Relaxed surfaces of RbAsS6 (Pmn21)

Miller indices refer to the conventional cell with roughly a = 7.2 Å, b = 8.2 Å, c = 7.4 Å. A slab's termination, or an adsorbate's site, needn't be the most stable one. Unless it was free, the lattice is the bulk crystal's, which may come from another functional.

A (011) slab (4 As, 4 Rb and 24 S atoms), relaxed in r2SCAN+rVV10 with the first 10 atoms held:
32
Lattice="7.2321 0 0 0 11.0557 0 0 0 26.683" pbc="T T F"
S 1.992 5.842 12.046
S 5.24 5.842 12.046
S 3.616 6.277 13.237
Rb 0 2.622 13.446
S 3.616 2.745 13.778
S 1.624 8.829 14.328
S 5.608 8.829 14.328
As 3.616 0.859 14.811
S 0 9.967 14.888
As 0 5.992 15.165
Rb 0 8.832 8.44
S 3.616 9.101 8.453
S 1.641 3.967 8.708
S 5.591 3.967 8.708
S 0 5.106 9.237
As 3.616 7.129 9.328
As 0 1.166 9.515
S 1.733 2.531 10.188
S 5.499 2.531 10.188
S 1.886 7.522 10.84
S 5.346 7.522 10.84
S 0 10.932 11.237
Rb 3.616 10.59 11.512
S 1.748 7.408 15.827
S 5.484 7.408 15.827
S 1.888 1.377 16.269
S 5.344 1.377 16.269
Rb 3.616 4.464 16.655
S 0 4.59 16.755
S 1.988 10.838 17.593
S 5.244 10.838 17.593
S 3.616 0.233 18.761

A (211) slab (8 As, 8 Rb and 48 S atoms), relaxed in r2SCAN+rVV10 with the first 25 atoms held:
64
Lattice="11.0557 0 0 -1.184 13.1579 0 0 0 29.4422" pbc="T T F"
S 4.03 11.334 12.43
S 6.025 1.489 12.635
As 9.013 8.132 12.593
S 10.15 4.958 12.738
As 10 1.257 12.788
S 7.162 2.849 13.684
Rb 5.425 6.493 13.671
S -1.011 12.941 13.758
S 1.042 9.631 13.992
S 8.599 1.666 14.595
S 9.714 4.855 14.749
S 2.479 8.326 14.717
S 8.515 7.864 14.846
Rb 7.249 11.26 14.864
S 3.579 1.366 14.968
S 2.191 4.403 15.046
S 10.15 6.743 15.45
As 4.077 3.541 15.614
S -0.095 10.055 15.656
S 5.214 0.367 15.759
As 3.88 9.824 15.808
Rb 0.49 1.902 16.692
S 1.042 11.416 16.704
S 5.109 8.349 16.779
S 7.162 5.039 17.013
S 1.34 5.438 7.831
S 2.781 4.247 8.701
S 2.097 10.633 8.94
S -0.006 5.858 9.329
S 1.723 0.446 9.473
S 3.793 9.685 9.625
As 2.527 12.842 9.598
As 4.006 5.823 9.898
S 0.92 7.321 10.444
Rb -0.71 10.967 10.884
S 7.158 1.069 10.974
S 5.023 4.419 11.167
S 2.362 6.28 11.511
S 3.539 9.477 11.655
S 7.415 12.929 11.697
Rb 2.203 2.809 11.767
S 8.531 5.946 11.916
S 2.363 12.467 11.923
S 7.153 9.098 12.173
Rb 2.221 6.572 17.595
S 2.458 10.215 17.647
S 8.764 3.957 17.718
S 4.823 0.236 17.782
S 3.594 3.227 17.915
S 7.847 12.952 18.019
S 5.239 2.12 18.515
S 9.134 9.86 18.612
S 6.036 5.36 18.72
As 10.001 5.506 18.906
Rb 5.765 10.517 19.158
As 9.427 12.082 19.192
S 0.322 4.022 19.603
S 7.066 6.772 19.805
S -0.706 9.021 20.051
Rb 8.551 2.256 20.441
S 8.572 5.725 20.771
S 8.147 12.039 21.172
S 9.215 9.02 21.771
S 9.341 10.95 22.472

A (211) slab (12 As, 12 Rb and 72 S atoms), relaxed in r2SCAN+rVV10 with the first 25 atoms held:
96
Lattice="11.0557 0 0 -1.184 13.1579 0 0 0 35.4839" pbc="T T F"
S 10.15 6.743 15.45
As 4.077 3.541 15.614
S -0.095 10.055 15.656
S 5.214 0.367 15.759
As 3.88 9.824 15.808
Rb 0.49 1.902 16.692
S 1.042 11.416 16.704
S 5.109 8.349 16.779
S 7.162 5.039 17.013
S 2.479 10.233 17.616
S 8.599 3.734 17.738
S 4.778 0.264 17.769
S 3.579 3.272 17.867
Rb 2.313 6.668 17.884
S 8.515 9.932 17.989
S 7.127 12.97 18.067
S 5.214 2.151 18.471
As 9.013 12.107 18.634
S 6.025 5.464 18.677
As 10 5.232 18.829
S 10.15 8.933 18.779
S 7.162 6.824 19.725
Rb 5.425 10.468 19.713
S 0.173 3.758 19.799
S 2.226 0.448 20.033
S 1.267 5.195 7.79
S 2.749 4.102 8.717
S 1.951 10.647 8.914
S -0.075 5.678 9.272
S 3.656 9.662 9.512
S 1.609 0.462 9.572
As 2.415 12.851 9.595
As 3.934 5.772 9.816
S 0.827 7.226 10.287
S 7.205 1.102 10.94
Rb -0.729 10.948 10.982
S 5.008 4.469 11.143
S 2.287 6.277 11.415
S 3.484 9.443 11.553
S 7.446 12.923 11.624
Rb 2.23 2.826 11.851
S 8.465 5.928 11.895
S 2.346 12.44 11.91
S 7.31 9.201 12.054
S 4.03 11.292 12.308
As 9.063 8.078 12.548
S 6.046 1.462 12.595
As 10.036 1.232 12.749
S 10.098 4.983 12.724
Rb 5.382 6.801 13.406
S 7.124 2.857 13.668
S -1.08 12.961 13.916
S 1.064 9.635 14.005
S 8.614 1.693 14.53
S 9.695 4.856 14.739
S 2.486 8.324 14.736
Rb 7.103 11.358 14.662
S 8.548 7.891 14.817
S 3.58 1.363 14.975
S 2.16 4.406 15.175
Rb 8.477 2.042 20.703
S 8.571 5.634 20.683
S 9.792 8.779 20.792
S 2.631 12.522 20.762
S 8.537 11.77 20.959
S 3.074 8.075 21.103
S -0.86 10.676 21.522
S 1.069 0.766 21.718
S 4.413 4.94 21.723
As 4.943 1.048 21.834
As 4.69 7.204 22.222
Rb 0.705 5.859 22.37
S 5.305 12.869 22.516
S 2.084 2.204 22.794
S 5.764 4.256 23.117
Rb 2.204 10.5 23.429
S 7.675 8.692 23.463
S 6.103 10.001 23.712
S 3.585 1.136 23.754
S 9.436 3.478 23.875
S 3.468 7.161 24.247
As 9.324 9.905 24.591
S -0.24 8.359 24.67
S 10.662 0.455 24.817
S 4.722 4.222 24.914
As -0.107 2.736 25.219
Rb 7.38 0.97 25.341
S 4.754 6.194 25.545
Rb 8.295 6.188 25.528
S 5.417 9.726 25.648
S -0.497 12.86 26.4
S 8.488 9.538 26.781
S 6.812 10.737 26.793
S 9.553 2.887 27.113
S 9.319 13.057 28.037
S 10.648 1.88 28.558

A (010) slab (4 As, 4 Rb and 24 S atoms), relaxed in r2SCAN+rVV10 with the first 20 atoms held:
32
Lattice="7.2321 0 0 0 7.3871 0 0 0 33.9928" pbc="T T F"
Rb 0 3.443 12.451
S 3.616 3.772 12.581
S 0 0.078 13.186
Rb 3.616 7.136 13.316
As 3.616 3.279 14.675
S 1.881 4.7 15.282
S 5.351 4.7 15.282
S 0 2.036 16.176
S 1.624 0.859 16.647
S 5.608 0.859 16.647
S 1.992 4.552 17.345
S 5.24 4.552 17.345
S 3.616 5.729 17.817
S 1.735 1.007 18.711
S 5.497 1.007 18.711
As 0 6.973 19.318
Rb 0 3.443 20.676
S 3.616 3.772 20.807
S 0 0.078 21.412
Rb 3.616 7.136 21.542
S 0 2.134 8.013
S 1.633 0.966 8.444
S 5.599 0.966 8.444
S 1.737 1.013 10.513
S 5.495 1.013 10.513
As 0 6.984 11.086
As 3.616 3.29 22.906
S 1.879 4.706 23.48
S 5.353 4.706 23.48
S 1.983 4.66 25.548
S 5.249 4.66 25.548
S 3.616 5.827 25.979

A (110) slab (4 As, 4 Rb and 24 S atoms), relaxed in r2SCAN+rVV10 with the first 12 atoms held:
32
Lattice="7.3871 0 0 0 10.9528 0 0 0 26.9467" pbc="T T F"
S 1.007 8.006 11.835
Rb 3.443 10.628 11.83
S 0.078 0.227 12.315
S 4.7 3.043 12.286
S 5.729 6.093 12.658
S 0.859 3.899 13.381
S 4.552 4.666 13.565
S 2.036 2.472 14.289
S 3.772 8.338 14.632
S 1.007 5.522 14.661
S 4.7 0.559 15.112
Rb 7.136 8.89 15.117
S 0.858 8.746 7.915
S 2.026 7.3 8.798
S 1.01 10.345 9.22
S 4.032 1.951 9.311
S 4.804 5.294 9.609
Rb 7.231 2.777 10.021
S 0.887 6.565 10.345
As 3.396 3.632 10.463
As 6.986 9.624 10.912
S 4.574 6.733 11.075
S 0.881 1.832 15.872
As 3.293 9.894 16.035
As 7.089 4.933 16.483
S 4.58 2 16.602
Rb 3.538 5.788 16.925
S 1.111 3.271 17.338
S 0.338 6.614 17.635
S 4.703 9.173 17.727
S 5.719 1.265 18.149
S 4.552 10.772 19.031

A (210) slab (8 As, 8 Rb and 48 S atoms), relaxed in r2SCAN+rVV10 with the first 34 atoms held:
64
Lattice="7.3871 0 0 0 17.9706 0 0 0 32.3949" pbc="T T F"
S 2.036 3.014 12.557
S 5.729 13.502 13.217
As 6.973 5.89 13.821
S 4.7 10.482 13.785
S 4.7 1.438 13.919
S 0.859 2.792 14.233
Rb 3.443 7.134 14.368
S 3.772 16.239 14.421
S 4.552 12.416 14.514
S 0.859 11.629 14.571
S 0.078 7.807 14.664
Rb 7.136 16.912 14.716
S 4.552 3.283 14.852
S 1.007 4.637 15.165
As 3.279 0.184 15.263
S 1.007 13.563 15.3
S 2.036 10.544 15.867
S 5.729 3.061 16.528
S 4.7 0.042 17.095
As 6.973 13.42 17.132
S 4.7 8.968 17.23
S 0.859 10.322 17.543
S 3.772 5.798 17.731
Rb 3.443 14.664 17.678
S 4.552 1.976 17.824
S 0.859 1.188 17.881
Rb 7.136 6.471 18.027
S 0.078 15.337 17.974
S 4.552 10.813 18.162
S 1.007 12.167 18.476
S 1.007 3.122 18.61
As 3.279 7.714 18.573
S 2.036 0.103 19.177
S 5.729 10.591 19.838
S 1.462 15.144 7.522
S 1.228 16.88 8.619
S 2.528 13.853 8.712
S 1.16 13.181 10.103
As 6.976 16.174 10.133
S 4.827 11.844 10.542
S 0.864 4.092 11.249
S 3.953 8.574 11.262
Rb 3.373 17.371 11.26
S 0.942 14.774 11.402
S 4.589 13.654 11.512
S 7.038 17.835 11.482
Rb 7.219 9.495 11.663
As 3.394 10.544 11.868
S 0.994 6.028 11.975
S 4.687 7.577 20.419
As 7.087 3.061 20.527
Rb 3.525 4.11 20.732
S 3.344 13.74 20.913
S 0.896 17.921 20.882
S 4.636 16.802 20.993
S 0.259 5.03 21.132
S 4.558 9.512 21.145
Rb 7.067 14.205 21.135
S 1.133 1.76 21.853
S 4.853 0.424 22.292
As 3.282 15.401 22.262
S 6.222 17.722 23.682
S 4.922 14.696 23.776
S 5.155 16.432 24.873

A (210) slab (12 As, 12 Rb and 72 S atoms), relaxed in r2SCAN+rVV10 with the first 34 atoms held:
96
Lattice="7.3871 0 0 0 17.9706 0 0 0 39.0155" pbc="T T F"
S 2.036 10.544 15.867
S 5.729 3.061 16.528
S 4.7 0.042 17.095
As 6.973 13.42 17.132
S 4.7 8.968 17.23
S 0.859 10.322 17.543
S 3.772 5.798 17.731
Rb 3.443 14.664 17.678
S 4.552 1.976 17.824
S 0.859 1.188 17.881
Rb 7.136 6.471 18.027
S 0.078 15.337 17.974
S 4.552 10.813 18.162
S 1.007 12.167 18.476
S 1.007 3.122 18.61
As 3.279 7.714 18.573
S 2.036 0.103 19.177
S 5.729 10.591 19.838
As 6.973 2.98 20.442
S 4.7 7.572 20.406
S 4.7 16.498 20.54
S 0.859 17.852 20.854
Rb 3.443 4.223 20.989
S 3.772 13.328 21.041
S 4.552 9.506 21.135
S 0.859 8.718 21.191
S 0.078 4.896 21.285
Rb 7.136 14.001 21.337
S 4.552 0.372 21.472
S 1.007 1.726 21.786
S 1.007 10.652 21.92
As 3.279 15.244 21.884
S 2.036 7.633 22.488
S 5.729 0.151 23.148
S 1.908 15.854 7.34
S 2.985 14.449 8.383
S 1.527 17.392 8.667
S 1.591 13.518 9.583
As 7.268 16.381 9.996
S 4.929 11.942 10.461
S 1.156 4.365 10.822
S 1.27 14.872 11.108
S 5.06 13.874 11.162
Rb 3.652 17.372 11.294
S 3.234 9.104 11.567
S 7.159 17.849 11.551
S 1.111 6.189 11.804
Rb 7.021 9.518 11.858
As 3.237 11.213 11.931
S 2.267 3.16 12.06
S 6.116 13.767 12.931
As 6.923 5.671 13.453
S 0.973 2.662 13.588
S 4.561 11.077 13.832
S 4.734 1.463 13.901
S 4.714 13.086 14.299
Rb 3.292 7.208 14.449
S 3.577 16.25 14.51
S 7.076 7.476 14.627
S 0.856 11.633 14.574
Rb 7.116 16.834 14.733
S 0.933 4.369 14.764
S 4.551 3.291 14.857
As 3.274 0.261 15.282
S 1.029 13.56 15.303
As 6.967 10.433 23.733
S 4.722 15.105 23.713
S 0.858 7.403 24.159
S 4.627 6.326 24.251
Rb 3.422 11.831 24.283
S 3.383 3.218 24.388
S 4.55 17.031 24.441
S 7.27 12.415 24.505
Rb 6.986 3.486 24.566
S 1.021 15.579 24.716
S 1.041 9.231 25.115
S 0.867 17.588 25.183
S 4.667 8.032 25.427
As 3.23 5.023 25.563
S 2.423 14.898 26.085
S 5.961 7.535 26.956
As 6.93 17.452 27.085
Rb 3.328 1.177 27.157
S 4.804 4.505 27.211
S 6.928 1.59 27.449
S 3.466 10.816 27.465
Rb 7.345 11.293 27.721
S 4.964 13.793 27.908
S 1.367 14.791 27.853
S 4.849 6.329 28.193
S 1.235 16.723 28.555
As 3.575 12.284 29.02
S 5.284 15.147 29.433
S 5.221 11.273 30.348
S 6.679 14.216 30.633
S 5.601 12.811 31.675

A (100) slab (4 As, 4 Rb and 24 S atoms), relaxed in r2SCAN+rVV10 with the first 12 atoms held:
32
Lattice="7.3871 0 0 0 8.2255 0 0 0 30.2176" pbc="T T F"
Rb 7.136 0.433 13.301
As 3.279 1.791 13.301
S 5.729 4.934 13.301
S 3.772 7.923 13.301
S 4.552 4.462 14.924
S 4.7 2.398 15.035
S 1.007 5.828 15.182
S 0.859 3.764 15.293
S 0.078 0.302 16.917
S 2.036 3.292 16.917
As 6.973 6.435 16.917
Rb 3.443 7.793 16.917
S 1.372 3.919 7.498
S 1.27 5.964 7.76
S 2.401 3.202 9.131
As 7.006 6.057 9.421
Rb 3.366 7.674 9.934
S 7.152 8.126 9.955
S 1.02 3.254 10.669
S 0.932 5.261 11.164
S 4.712 2.402 11.559
S 4.548 4.463 11.68
S 0.855 3.763 18.538
S 1.019 5.823 18.658
S 4.625 2.964 19.053
S 4.713 4.972 19.549
S 3.459 0.099 20.263
Rb 7.06 0.551 20.283
As 3.312 2.168 20.796
S 6.095 5.023 21.087
S 4.964 2.262 22.458
S 5.066 4.307 22.72

A (321) slab (12 As, 12 Rb and 72 S atoms), relaxed in r2SCAN+rVV10 with the first 48 atoms held:
96
Lattice="13.2111 0 0 -3.1397 16.6156 0 0 0 30.9481" pbc="T T F"
S 3.187 3.575 12.649
S 9.061 7.866 12.906
S 7.788 11.455 12.988
S 5.18 8.554 13.113
S 2.03 7.448 13.239
S 11.014 10.406 13.392
S 9.839 16.492 13.408
S 1.88 2.437 13.785
Rb 11.556 2.963 13.962
As 4.152 6.886 13.999
S 6.359 14.815 13.956
S 8.06 2.019 14.118
S 4.956 1.092 14.191
S 0.889 6.079 14.296
As 10.427 6.561 14.257
Rb 2.841 10.74 14.383
S -0.944 9.363 14.651
S 4.93 13.654 14.908
S 6.797 0.627 14.99
S 1.05 14.342 15.115
S -2.1 13.236 15.241
S 8.849 5.664 15.41
S 6.883 16.194 15.393
S 10.96 8.225 15.787
S 5.368 3.987 15.958
Rb 7.425 8.751 15.964
As 0.022 12.674 16.001
S 3.929 7.807 16.12
S 0.826 6.88 16.193
S 9.969 11.867 16.298
As 6.297 12.349 16.259
Rb -1.289 16.528 16.385
S 8.137 15.15 16.652
S 3.94 2.827 16.91
S 2.666 6.415 16.992
S 0.059 3.514 17.117
S 10.12 2.408 17.243
S 5.893 5.366 17.395
S 4.718 11.452 17.412
S 6.83 14.013 17.789
As 12.242 1.846 18.003
S 1.238 9.775 17.96
Rb 3.294 14.539 17.966
S -0.201 13.595 18.122
S 9.906 12.668 18.194
S 8.978 1.039 18.3
As 5.306 1.521 18.261
Rb 10.931 5.7 18.387
S 2.225 13.809 7.903
S 0.874 12.69 8.986
S 2.779 15.354 9.143
S 7.281 12.726 9.173
S 10.357 14.13 9.488
S 1.423 3.191 9.925
As 9.446 12.257 9.948
S 6.183 11.284 10.153
As 2.304 11.545 10.426
S 4.113 14.499 10.458
Rb 7.795 15.735 10.693
S -0.04 2.084 10.883
S 6.133 1.807 11.203
S 9.365 3.02 11.328
S 1.972 4.59 11.328
S 2.906 13.4 11.735
S 0.794 10.898 11.808
As 8.289 1.277 11.927
Rb -0.547 13.91 11.897
S 10.487 9.034 11.956
S 5.991 11.95 12.09
As 1.317 0.783 12.225
S 9.079 12.875 12.194
S 5.082 0.379 12.258
Rb 6.939 5.003 12.566
S 7.137 4.323 18.666
S 0.006 8.436 18.921
S -1.472 12.217 19.023
S 9.093 8.634 19.161
S 3.699 0.558 19.296
S 1.668 11.15 19.447
Rb 2.29 3.725 19.699
S 5.852 3.195 19.835
S 5.895 7.757 19.903
Rb 6.865 11.087 19.899
S 8.961 1.734 20.237
S 12.05 2.708 20.162
As 1.426 7.279 20.336
As 8.075 7.365 20.572
S 2.976 10.197 20.716
S 10.82 1.265 20.991
S -0.185 6.208 21.244
S 4.942 6.869 21.504
Rb -1.649 9.297 21.555
S 1.793 8.992 21.916
S 8.138 8.961 22.305
S 5.036 8.268 23.014
S 6.942 8.094 23.761

A (321) slab (18 As, 18 Rb and 108 S atoms), relaxed in r2SCAN+rVV10 with the first 47 atoms held:
144
Lattice="13.2111 0 0 -3.1397 16.6156 0 0 0 36.9539" pbc="T T F"
S 10.96 8.225 15.787
S 5.368 3.987 15.958
Rb 7.425 8.751 15.964
As 0.022 12.674 16.001
S 3.929 7.807 16.12
S 0.826 6.88 16.193
S 9.969 11.867 16.298
As 6.297 12.349 16.259
Rb -1.289 16.528 16.385
S 8.137 15.15 16.652
S 3.94 2.827 16.91
S 2.666 6.415 16.992
S 0.059 3.514 17.117
S 10.12 2.408 17.243
S 5.893 5.366 17.395
S 4.718 11.452 17.412
S 6.83 14.013 17.789
As 12.242 1.846 18.003
S 1.238 9.775 17.96
Rb 3.294 14.539 17.966
S -0.201 13.595 18.122
S 9.906 12.668 18.194
S 8.978 1.039 18.3
As 5.306 1.521 18.261
Rb 10.931 5.7 18.387
S 7.146 4.323 18.654
S -0.191 8.615 18.912
S -1.464 12.203 18.994
S 9.139 9.302 19.119
S 5.989 8.196 19.245
S 3.727 0.624 19.414
S 1.762 11.154 19.397
S 5.839 3.186 19.791
Rb 2.304 3.711 19.967
As 8.111 7.634 20.005
S -2.893 15.563 19.962
S 12.019 2.767 20.124
S 8.915 1.84 20.196
S 4.848 6.827 20.301
As 1.175 7.309 20.263
Rb 6.8 11.488 20.389
S 3.015 10.111 20.656
S 8.89 14.402 20.914
S 10.756 1.375 20.996
S 5.009 15.09 21.121
S 1.859 13.984 21.247
S 0.771 0.326 21.399
S 2.167 13.983 7.934
S 0.802 12.903 9.04
S 7.283 12.869 9.135
S 2.767 15.531 9.147
S 10.329 14.259 9.601
S 0.776 3.273 9.708
S 6.123 11.405 9.999
As 9.427 12.36 9.958
As 2.245 11.753 10.455
S 4.086 14.665 10.469
S -0.374 2.049 10.915
Rb 7.717 15.742 10.869
S 1.437 4.747 10.978
S 6.172 2.029 11.197
S 9.341 3.208 11.534
S 2.867 13.603 11.766
S 0.775 11.059 11.857
As 8.273 1.429 12.022
S 10.458 9.001 11.974
S 5.901 11.975 11.965
Rb -0.593 14.051 12.026
S 4.981 0.605 12.096
As 1.258 0.899 12.091
S 2.927 3.839 12.07
S 8.993 12.855 12.22
Rb 6.896 5.083 12.709
S 9.021 7.848 12.925
S 7.667 11.396 12.869
S 2.002 7.518 13.194
S 5.38 8.391 13.213
S 1.906 2.675 13.447
S 10.954 10.397 13.393
S 13.136 0.003 13.533
Rb 11.632 3.057 14.002
As 4.097 6.872 13.991
S 6.312 14.813 13.98
S 4.818 1.186 14.063
Rb 3.106 10.755 14.161
S 7.932 1.996 14.26
S 0.918 6.136 14.274
As 10.407 6.567 14.266
S -0.964 9.399 14.653
S 6.598 0.547 14.908
S 4.906 13.642 14.939
S -2.105 13.239 15.248
S 1.063 14.387 15.232
S 6.855 16.195 15.405
S 8.903 5.681 15.541
S -0.351 6.295 21.379
S 1.708 9 21.829
Rb 11.378 9.413 21.821
S 9.745 5.139 22.049
As 10.414 13.196 22.148
As 3.961 13.486 22.083
Rb 5.889 0.794 22.213
S 4.768 7.593 22.201
S 7.86 8.555 22.169
S 0.804 12.608 22.394
S -1.106 15.958 22.686
S 8.33 3.815 22.775
S 6.617 7.134 23.007
S 3.969 3.663 23.12
S 9.006 11.963 23.207
S 9.991 6.446 23.625
Rb 7.221 15.529 23.68
S 0.773 2.825 23.845
S -2.417 14.803 23.822
Rb 1.828 6.294 24.086
As 9.663 2.554 24.181
S 6.052 11.528 24.22
S 3.724 14.541 24.172
S 0.675 13.468 24.264
As 2.95 2.376 24.512
S 4.682 10.02 24.521
S 8.068 1.345 24.942
S 11.205 5.393 24.924
S -0.182 9.182 25.054
S 2.523 13.166 25.137
S -0.204 1.823 25.363
Rb 6.403 4.539 25.459
S 9.915 4.13 25.929
As 5.979 8.663 25.899
Rb 10.883 11.851 25.878
S 5.977 12.685 25.933
S 9.855 8.61 26.144
S 3.002 3.861 26.327
S 4.418 7.274 26.395
As -1.144 8.143 26.68
S -0.095 3.089 26.986
Rb 2.503 10.026 26.998
S 7.066 11.585 27.305
S 1.821 2.845 27.691
S 5.835 10.02 27.845
S 8.988 7.919 27.88
S -0.856 9.903 28.239
S 9.279 9.44 29.24
S 11.228 9.229 29.846

A (001) slab (4 As, 4 Rb and 24 S atoms), relaxed in r2SCAN+rVV10 with the first 13 atoms held:
32
Lattice="7.2321 0 0 0 8.2255 0 0 0 29.4305" pbc="T T F"
S 3.616 0.302 12.136
S 1.992 3.764 12.916
S 5.24 3.764 12.916
S 1.881 5.828 13.064
S 5.351 5.828 13.064
S 3.616 3.292 14.093
As 0 1.791 15.337
Rb 3.616 7.793 15.5
S 0 7.923 15.829
S 1.624 4.462 16.61
S 5.608 4.462 16.61
S 1.735 2.398 16.758
S 5.497 2.398 16.758
As 0 1.893 7.89
S 0 8.065 8.535
Rb 3.616 7.994 8.651
S 1.622 4.602 9.13
S 5.61 4.602 9.13
S 1.726 2.546 9.295
S 5.506 2.546 9.295
S 0 5.078 10.31
As 3.616 6.415 11.676
Rb 0 0.541 11.974
S 0 4.925 17.801
S 3.616 0.07 18.95
As 3.616 6.155 19.027
Rb 0 0.343 19.186
S 1.991 3.694 20.494
S 5.241 3.694 20.494
S 1.871 5.762 20.521
S 5.362 5.762 20.521
S 3.616 3.268 21.676

A (201) slab (8 As, 8 Rb and 48 S atoms), relaxed in r2SCAN+rVV10 with the first 28 atoms held:
64
Lattice="8.2255 0 0 0 16.4493 0 0 0 30.3835" pbc="T T F"
S 4.462 11.485 12.525
S 2.398 11.401 12.69
S 2.398 3.24 12.822
S 4.462 3.422 12.856
S 3.292 14.621 13.208
As 1.791 5.279 13.755
Rb 7.793 13.357 13.827
S 7.923 4.837 13.972
S 3.764 16.392 14.149
S 5.828 16.308 14.314
S 5.828 8.148 14.446
S 3.764 8.329 14.48
S 4.934 3.079 14.832
As 6.435 10.186 15.379
Rb 0.433 1.815 15.451
S 0.302 9.744 15.595
S 4.462 4.85 15.773
S 2.398 4.766 15.938
S 2.398 13.055 16.07
S 4.462 13.237 16.104
S 3.292 7.986 16.456
As 1.791 15.094 17.003
Rb 7.793 6.722 17.075
S 7.923 14.652 17.219
S 3.764 9.757 17.397
S 5.828 9.673 17.562
S 5.828 1.513 17.693
S 3.764 1.695 17.728
S 4.112 4.562 7.799
S 6.169 4.59 7.95
As 6.545 6.735 8.842
S 0.329 6.413 9.487
S 2.225 9.831 9.582
S 4.279 10.014 9.618
S 3.419 4.329 9.716
As 1.639 11.89 10.529
S 3.596 6.204 10.571
Rb 7.782 3.493 10.717
S 5.629 6.33 10.962
S 7.839 11.467 11.079
S 5.896 14.714 11.216
S 3.848 14.954 11.252
S 4.847 9.682 11.561
As 6.475 0.321 12.125
Rb 0.361 8.448 12.095
S 0.329 0.04 12.556
S 4.907 12.839 18.088
Rb 0.59 11.436 18.414
As 6.343 3.534 18.705
S 0.249 3.221 18.774
S 4.443 14.564 19.107
S 2.365 14.508 19.221
S 4.035 6.67 19.52
S 3.325 1.238 19.704
Rb 7.838 0.119 19.927
S 1.093 8.346 19.864
S 5.907 6.744 20.374
As 3.151 8.663 20.39
S 3.818 2.907 20.808
S 5.887 2.889 20.915
Rb 1.256 5.338 21.149
S 5.638 6.138 22.336
S 2.91 7.916 22.628
S 4.875 7.815 23.253

A (311) slab (10 As, 10 Rb and 60 S atoms), relaxed in r2SCAN+rVV10 with the first 41 atoms held:
80
Lattice="11.0557 0 0 3.7518 18.0046 0 0 0 30.0995" pbc="T T F"
S 5.978 14.464 12.365
S 7.127 9.134 12.528
S 10.15 5.035 12.553
S 3.925 17.766 12.69
As 9.013 8.188 12.942
S 13.451 12.579 12.911
S 7.415 13.056 12.862
S 7.162 2.797 13.131
S 4.03 11.372 13.319
Rb 12.185 15.924 13.498
Rb 5.425 6.392 13.731
S 8.599 1.478 13.831
S 3.579 1.119 14.149
S 4.841 14.603 14.077
As 8.816 14.349 14.189
S 9.714 4.596 14.518
S 12.098 9.431 14.573
S 2.191 4.101 14.735
S 5.214 0.002 14.76
S 10.044 12.733 14.898
S 8.515 7.546 15.118
S 2.479 8.023 15.069
As 4.077 3.155 15.15
S 5.978 15.769 15.339
S 10.15 6.339 15.526
Rb 7.249 10.891 15.706
Rb 0.49 1.358 15.938
S 7.415 14.45 16.039
S 10.961 9.57 16.285
As 3.88 9.316 16.396
S 13.451 14.09 16.357
S 8.53 17.568 16.726
S 7.162 4.398 16.781
S 12.062 17.072 16.943
S 4.03 12.973 16.968
S 5.109 7.7 17.105
S 3.579 2.513 17.326
S 8.599 2.99 17.277
As 13.949 16.127 17.358
S 12.098 10.735 17.547
S 5.214 1.306 17.734
S 12.243 6.063 7.773
S 2.629 4.783 8.507
S 10.938 6.379 9.331
S 13.182 11.198 9.716
As 3.901 6.229 9.839
S 7.133 1.405 10.177
S 3.817 10.163 10.288
S 11.916 7.72 10.552
S 12.319 17.987 10.63
As 13.635 13.288 10.681
S 11.658 14.095 10.736
S 4.92 4.702 10.942
Rb 2.101 3.052 11.411
S 2.292 6.562 11.506
Rb 10.383 11.244 11.712
As 9.954 1.297 11.92
S 6.034 1.584 11.891
S 8.542 6.158 11.916
S 3.536 9.655 12.259
Rb 2.148 5.845 17.625
Rb 10.375 14.174 17.882
S 2.47 9.411 18.273
S 6.036 4.498 18.51
As 9.995 4.209 18.671
S 7.919 11.961 18.92
S 9.136 8.866 19.042
S 3.635 12.571 18.957
S 11.221 2.54 19.198
S 13.452 15.503 19.557
Rb 8.347 0.901 19.775
S 7.165 5.609 19.82
Rb 5.842 9.47 19.853
As 9.467 10.949 20.011
S 4.045 14.316 19.973
S 10.393 7.709 20.198
S 8.59 4.298 20.557
S 9.365 7.449 21.967
S 8.272 10.558 21.993
S 9.561 9.248 22.94
